Relaxed structures: P-3m1 Ho2O2Se(0001) on P63/mmc WSe2(0001)

3 cells of Ho2O2Se(0001) on 4 of WSe2(0001), with [01-10] along [11-20]; the film is strained by +0.5% and +0.5% in the plane and −0.3% along its normal. The learned potential PET-MAD placed the film on the substrate, for up to three pairs of terminations. DFT then relaxed up to 6 Å on each side of the interface, with the rest of the substrate held and the rest of the film rigid, and the same atoms of each slab alone.

The interface (18 Ho, 18 O, 41 Se and 16 W atoms), relaxed in r2SCAN+rVV10:
93
Lattice="6.5986 0 0 -3.2993 5.7146 0 0 0 60.48" pbc="T T F"
Se 1.656 0.946 7.87
Se 4.955 0.946 7.87
Se 0.006 3.803 7.87
Se 3.306 3.803 7.87
W 0.004 1.898 9.533
W 3.303 1.898 9.533
W -1.646 4.755 9.533
W 1.653 4.755 9.533
Se 1.653 0.945 11.194
Se 4.953 0.945 11.194
Se 0.004 3.803 11.194
Se 3.303 3.803 11.194
Se 0 1.905 14.51
Se 3.299 1.905 14.51
Se -1.65 4.762 14.51
Se 1.65 4.762 14.51
W 1.65 0.952 16.176
W 4.949 0.952 16.176
W 0 3.81 16.176
W 3.299 3.81 16.176
Se 0 1.905 17.842
Se 3.299 1.905 17.842
Se -1.65 4.762 17.842
Se 1.65 4.762 17.842
Se 1.65 0.952 21.051
Se 4.949 0.952 21.051
Se 0 3.81 21.051
Se 3.299 3.81 21.051
W 0 1.905 22.718
W 3.299 1.905 22.718
W -1.65 4.762 22.718
W 1.65 4.762 22.718
Se 1.65 0.952 24.384
Se 4.949 0.952 24.384
Se 0 3.81 24.384
Se 3.299 3.81 24.384
Se 0.006 1.904 27.669
Se 3.304 1.889 27.669
Se -1.657 4.754 27.669
Se 1.651 4.754 27.666
W 1.651 0.944 29.335
W 4.96 0.941 29.334
W -0.001 3.811 29.335
W 3.293 3.794 29.335
Se 0.01 1.914 30.999
Se 3.312 1.88 30.998
Se -1.668 4.752 30.999
Se 1.651 4.753 31.007
O 6.063 0.91 33.983
O 2.764 2.846 33.984
O -0.509 4.735 33.983
Ho 3.874 0.923 34.523
Ho 0.574 2.833 34.522
Ho -2.728 4.736 34.522
Se 1.673 0.926 36.48
Se -1.626 2.831 36.48
Se 1.673 4.735 36.484
Ho -0.526 0.925 38.435
Ho 2.773 2.831 38.435
Ho -0.526 4.735 38.435
O 3.873 0.925 38.992
O 0.574 2.83 38.992
O -2.726 4.735 38.992
O -0.527 0.927 40.681
O 2.772 2.832 40.681
O -0.527 4.736 40.681
Ho 3.873 0.926 41.238
Ho 0.573 2.831 41.238
Ho -2.726 4.736 41.238
Se 1.673 0.925 43.199
Se -1.626 2.83 43.199
Se 1.673 4.735 43.199
Ho -0.526 0.925 45.16
Ho 2.773 2.83 45.16
Ho -0.526 4.735 45.16
O 3.873 0.925 45.717
O 0.574 2.83 45.717
O -2.726 4.735 45.717
O -0.527 0.927 47.406
O 2.772 2.832 47.406
O -0.527 4.736 47.406
Ho 3.869 0.924 47.982
Ho 0.569 2.829 47.982
Ho -2.73 4.734 47.982
Se 1.672 0.925 49.977
Se -1.627 2.83 49.977
Se 1.672 4.735 49.977
Ho -0.528 0.922 51.971
Ho 2.772 2.827 51.971
Ho -0.528 4.732 51.971
O 3.873 0.923 52.54
O 0.573 2.828 52.54
O -2.726 4.733 52.54

The strained slab of P-3m1 Ho2O2Se(0001) alone (18 Ho, 18 O and 9 Se atoms), relaxed in r2SCAN+rVV10:
45
Lattice="6.5986 0 0 -3.2993 5.7146 0 0 0 32" pbc="T T F"
O -0.525 0.924 6.761
O 2.774 2.829 6.761
O -0.525 4.734 6.761
Ho 3.874 0.924 7.323
Ho 0.575 2.829 7.323
Ho -2.724 4.734 7.323
Se 1.675 0.924 9.279
Se -1.625 2.829 9.279
Se 1.675 4.734 9.279
Ho -0.525 0.924 11.238
Ho 2.775 2.829 11.238
Ho -0.525 4.734 11.238
O 3.875 0.924 11.793
O 0.575 2.829 11.793
O -2.724 4.734 11.793
O -0.526 0.925 13.482
O 2.774 2.83 13.482
O -0.526 4.735 13.482
Ho 3.874 0.925 14.04
Ho 0.575 2.83 14.04
Ho -2.725 4.734 14.04
Se 1.675 0.923 16
Se -1.625 2.828 16
Se 1.675 4.733 16
Ho -0.525 0.924 17.961
Ho 2.775 2.829 17.961
Ho -0.525 4.733 17.961
O 3.875 0.924 18.518
O 0.575 2.829 18.518
O -2.724 4.734 18.518
O -0.526 0.925 20.207
O 2.774 2.83 20.207
O -0.526 4.735 20.207
Ho 3.87 0.923 20.783
Ho 0.571 2.828 20.783
Ho -2.729 4.733 20.783
Se 1.674 0.924 22.778
Se -1.626 2.829 22.778
Se 1.674 4.733 22.778
Ho -0.526 0.921 24.773
Ho 2.773 2.825 24.773
Ho -0.526 4.73 24.773
O 3.874 0.922 25.342
O 0.575 2.827 25.342
O -2.724 4.732 25.342
